Relaxed crystal structures

Zr2N (R-3m), relaxed in rev-vdW-DF2:
{"group": "R-3m", "cell": {"a": 3.27, "c": 15.715}, "sites": [["Zr", "6c", 0, 0, 0.2546], ["N", "3a", 0, 0, 0]]}

LiPd2 (R-3m), relaxed in rev-vdW-DF2:
{"group": "R-3m", "cell": {"a": 2.74, "c": 19.635}, "sites": [["Pd", "6c", 0, 0, 0.2268], ["Li", "3a", 0, 0, 0]]}

Li2Pd (R-3m), relaxed in rev-vdW-DF2:
{"group": "R-3m", "cell": {"a": 2.829, "c": 19.925}, "sites": [["Li", "6c", 0, 0, 0.2328], ["Pd", "3a", 0, 0, 0]]}

Pd2B (R-3m), relaxed in rev-vdW-DF2:
{"group": "R-3m", "cell": {"a": 3.212, "c": 12.868}, "sites": [["Pd", "6c", 0, 0, 0.2503], ["B", "3a", 0, 0, 0]]}

Pt2B (R-3m), relaxed in rev-vdW-DF2:
{"group": "R-3m", "cell": {"a": 3.437, "c": 11.576}, "sites": [["Pt", "6c", 0, 0, 0.25], ["B", "3a", 0, 0, 0]]}

LiPt2 (R-3m), relaxed in rev-vdW-DF2:
{"group": "R-3m", "cell": {"a": 2.701, "c": 20.572}, "sites": [["Pt", "6c", 0, 0, 0.2294], ["Li", "3a", 0, 0, 0]]}

LiAu2 (R-3m), relaxed in r2SCAN:
{"group": "R-3m", "cell": {"a": 2.853, "c": 20.663}, "sites": [["Au", "6c", 0, 0, 0.2309], ["Li", "3a", 0, 0, 0]]}

LiAu2 (R-3m), relaxed in rev-vdW-DF2:
{"group": "R-3m", "cell": {"a": 2.865, "c": 20.528}, "sites": [["Au", "6c", 0, 0, 0.2304], ["Li", "3a", 0, 0, 0]]}

Mg2N (R-3m), relaxed in r2SCAN:
{"group": "R-3m", "cell": {"a": 3.188, "c": 15.717}, "sites": [["Mg", "6c", 0, 0, 0.2674], ["N", "3a", 0, 0, 0]]}

Pd2Be (R-3m), relaxed in r2SCAN:
{"group": "R-3m", "cell": {"a": 2.769, "c": 17.368}, "sites": [["Pd", "6c", 0, 0, 0.236], ["Be", "3a", 0, 0, 0]]}

Pd2Cd (R-3m), relaxed in rev-vdW-DF2:
{"group": "R-3m", "cell": {"a": 2.902, "c": 20.172}, "sites": [["Pd", "6c", 0, 0, 0.2224], ["Cd", "3a", 0, 0, 0]]}

Rh2Zn (R-3m), relaxed in rev-vdW-DF2:
{"group": "R-3m", "cell": {"a": 2.722, "c": 19.337}, "sites": [["Rh", "6c", 0, 0, 0.2231], ["Zn", "3a", 0, 0, 0]]}

Hf2N (R-3m), relaxed in rev-vdW-DF2:
{"group": "R-3m", "cell": {"a": 3.212, "c": 15.506}, "sites": [["Hf", "6c", 0, 0, 0.2528], ["N", "3a", 0, 0, 0]]}
